Relaxed surfaces of CoFe2B3 (P-1)

Miller indices refer to the conventional cell with roughly a = 4.0 Å, b = 4.1 Å, c = 6.4 Å, alpha = 82.2°, beta = 108.1°, gamma = 75.7°. A slab's termination, or an adsorbate's site, needn't be the most stable one. Unless it was free, the lattice is the bulk crystal's, which may come from another functional.

A (001) slab (12 B, 4 Co and 8 Fe atoms, net moment 19 μB), relaxed in r2SCAN:
24
Lattice="4.014 0 0 1.0228 3.9992 0 0 0 24.7839" pbc="T T F"
B 4.025 1.532 7.091
Co 4.052 3.617 7.387
B 1.004 0.16 7.54
Fe 2.045 1.989 7.63
B 1.125 3.359 9.002
Fe 4.022 1.5 9.207
Fe 3.079 3.91 9.637
B 2.007 2.045 9.798
B 1.032 1.245 11.073
Fe 1.031 3.385 11.166
Co 3.033 1.755 11.604
B 3.04 3.884 11.778
B 2.088 3.006 13.006
Co 1.072 1.135 13.18
Fe 4.097 3.504 13.618
B 3.073 1.645 13.711
B 2.098 0.845 14.986
Fe 2.049 2.98 15.147
Fe 4.097 1.39 15.577
B 4.003 3.53 15.782
Fe 2.06 0.901 17.154
B 3.102 2.73 17.244
Co 1.076 3.272 17.397
B 4.094 1.358 17.693

A (021) slab (36 B, 12 Co and 24 Fe atoms, net moment 55.1 μB), relaxed in r2SCAN:
72
Lattice="4.014 0 0 0.9318 11.9457 0 0 0 24.8565" pbc="T T F"
B 2.989 5.725 7.094
B 1.963 9.741 7.11
B 3.961 1.67 7.201
Fe 2.989 3.647 7.342
Fe 1.963 7.635 7.337
Co 0.975 11.573 7.399
B 0.97 3.039 7.582
Fe 1.012 5.233 7.629
B 3.953 7.061 7.602
B 2.97 11.089 7.59
Fe 4.006 9.218 7.674
Co 2.013 1.266 7.764
B 4.109 3.904 9.041
B 2.033 11.862 9.045
B 3.019 7.845 9.07
Co 3.029 5.733 9.228
Fe 1.952 9.74 9.249
Fe 4.031 1.784 9.299
Fe 2.053 3.353 9.642
Fe 3.991 11.321 9.625
Co 0.974 7.351 9.676
B 2.018 1.24 9.823
B 1.021 5.243 9.769
B 3.955 9.18 9.819
B 1.026 2.042 11.132
B 4.055 6.046 11.056
B 3.032 10.043 11.067
Fe 4.008 3.924 11.199
Fe 2.985 7.895 11.243
Co 2 11.881 11.195
Fe 2.039 5.529 11.6
Co 3.022 1.548 11.66
Fe 1.019 9.495 11.656
B 2.002 3.389 11.814
B 0.968 7.378 11.811
B 4.004 11.387 11.762
B 2.094 0.266 13.046
B 1.059 4.255 13.042
B 4.004 8.203 13.095
Co 4.054 6.096 13.196
Fe 2.975 10.094 13.201
Fe 1.023 2.115 13.257
Fe 1.008 11.695 13.614
Fe 3.068 3.72 13.658
B 2.036 5.602 13.725
Co 1.994 7.709 13.661
B 3.021 1.598 13.801
B 0.962 9.547 13.79
B 1.044 6.404 15.034
B 4.052 10.409 15.038
B 2.04 2.401 15.087
Co 2.088 0.293 15.18
Fe 1.009 4.291 15.215
Fe 4.017 8.269 15.231
Co 4.047 1.911 15.628
Fe 3.044 5.86 15.558
Fe 2.042 9.85 15.607
B 2.967 3.74 15.816
B 1.961 7.727 15.812
B 0.974 11.745 15.787
Co 1.049 6.378 17.092
Fe 2.05 2.411 17.227
Fe 4.001 10.371 17.183
B 3.123 0.583 17.255
B 2.092 4.605 17.275
B 1.023 8.501 17.266
Fe 1.099 0.009 17.519
Fe 4.087 3.997 17.514
Co 3.019 8.016 17.457
B 3.114 5.974 17.655
B 2.03 9.849 17.747
B 4.087 1.919 17.763

A (102) slab (36 B, 12 Co and 24 Fe atoms, net moment 56.6 μB), relaxed in r2SCAN:
72
Lattice="4.128 0 0 -1.0753 11.6658 0 0 0 24.7788" pbc="T T F"
B 1.44 3.793 7.102
B 2.511 7.688 7.105
B -0.662 11.475 7.111
Fe 1.356 11.013 7.293
Fe 3.474 3.257 7.352
Co 0.4 7.168 7.364
B 3.512 1.134 7.561
Fe 1.415 1.741 7.627
B 0.41 5.109 7.559
Fe 2.446 5.661 7.642
B 1.39 8.934 7.599
Co -0.696 9.479 7.713
B 2.49 0.539 9.017
B 3.529 4.402 9.034
B 0.358 8.202 9.033
Co 1.456 3.814 9.205
Fe 2.399 7.669 9.24
Fe -0.673 11.584 9.249
Fe 3.534 2.29 9.592
Fe 1.386 10.058 9.567
Co 0.367 6.108 9.658
B 1.452 1.766 9.785
B 2.426 5.589 9.785
B -0.683 9.476 9.759
B 0.393 1.016 11.049
B 1.358 4.833 11.04
B 2.413 8.811 11.045
Co 2.463 0.479 11.151
Fe 3.414 4.318 11.196
Fe 0.353 8.229 11.192
Co 1.362 2.773 11.636
Fe 2.385 6.707 11.589
Fe -0.672 10.607 11.595
B 3.427 2.253 11.762
B 0.325 6.122 11.753
B 1.379 10.086 11.761
B 2.357 1.492 13.018
B 3.411 5.456 13.026
B 0.309 9.325 13.016
Co 2.374 8.806 13.143
Fe 0.28 0.971 13.184
Fe 1.352 4.871 13.19
Fe 3.384 3.35 13.587
Fe 0.322 7.26 13.583
Co 1.273 11.099 13.628
B 1.324 2.767 13.734
B 2.379 6.745 13.739
B -0.785 10.562 13.73
B 0.292 2.102 15.02
B 1.311 5.989 14.993
B 2.284 9.812 14.994
Co 3.369 5.47 15.12
Fe 2.35 1.52 15.212
Fe 0.202 9.288 15.187
Fe 1.337 3.91 15.539
Fe -0.793 11.66 15.53
Co 2.28 7.764 15.573
B 3.379 3.376 15.746
B 0.207 7.176 15.745
B 1.246 11.039 15.762
Co 0.305 2.099 17.066
Fe 1.291 5.917 17.137
B 2.347 2.644 17.18
B 3.327 6.47 17.22
Fe 2.321 9.838 17.152
B 0.224 10.444 17.218
Co 3.337 4.41 17.414
Fe 0.262 8.321 17.427
Fe 2.38 0.566 17.485
B 0.27 0.103 17.667
B 1.226 3.89 17.673
B 2.297 7.785 17.677

A (120) slab (36 B, 12 Co and 24 Fe atoms, net moment 55.7 μB), relaxed in r2SCAN:
72
Lattice="6.4267 0 0 -3.0373 7.4728 0 0 0 24.8328" pbc="T T F"
B 1.474 0.303 7.139
B 4.854 2.702 7.119
B 1.688 5.252 7.115
Fe 2.865 1.915 7.35
Fe -0.327 4.38 7.297
Co 2.964 6.844 7.427
B -1.576 6.077 7.542
B 4.79 1.043 7.624
B 1.567 3.567 7.57
Fe 3.558 4.333 7.645
Co 0.277 1.895 7.721
Fe 0.362 6.801 7.673
B 3.565 0.981 9.042
B 0.335 3.547 9.026
B 3.685 5.951 9.039
Fe 1.526 0.223 9.235
Co 4.803 2.68 9.242
Fe 1.668 5.209 9.25
Fe 2.243 2.66 9.609
Fe 5.424 0.182 9.671
Co -0.906 5.225 9.656
B 0.264 1.898 9.778
B 3.603 4.331 9.815
B 0.378 6.86 9.808
B 5.455 1.811 11.085
B 2.322 4.284 11.061
B -0.899 6.827 11.068
Fe 3.491 1.017 11.211
Fe 0.319 3.523 11.17
Co 3.605 5.957 11.199
Co 0.897 1.023 11.618
Fe 1.033 5.936 11.623
Fe 4.204 3.447 11.66
B 5.415 0.14 11.807
B 2.201 2.669 11.787
B -0.947 5.162 11.775
B 4.124 0.09 13.046
B 0.909 2.619 13.026
B 4.235 5.07 13.058
Co 5.428 1.735 13.215
Fe 2.254 4.295 13.21
Fe -0.917 6.784 13.172
Fe 2.833 1.741 13.622
Co -0.318 4.274 13.634
B 0.87 0.948 13.748
Fe 2.968 6.709 13.663
B 4.187 3.404 13.765
B 0.965 5.947 13.772
B 2.909 3.371 15.025
B -0.316 5.901 15.017
B 6.06 0.861 15.055
Fe 4.081 0.098 15.223
Fe 0.901 2.576 15.162
Co 4.194 5.006 15.176
Co 1.521 0.078 15.591
Fe 4.798 2.535 15.598
Fe 1.619 5.023 15.583
B 2.76 1.778 15.791
B -0.398 4.28 15.794
B 2.952 6.685 15.806
Co 6.047 0.864 17.112
B 1.535 1.715 17.209
Fe 2.925 3.43 17.16
Fe -0.271 5.898 17.188
B -1.563 4.154 17.291
B 1.72 6.664 17.263
Co 0.324 3.388 17.406
Fe 3.46 0.844 17.483
Fe 3.615 5.851 17.536
B 1.471 0.057 17.714
B 4.85 2.455 17.694
B 1.599 4.979 17.718
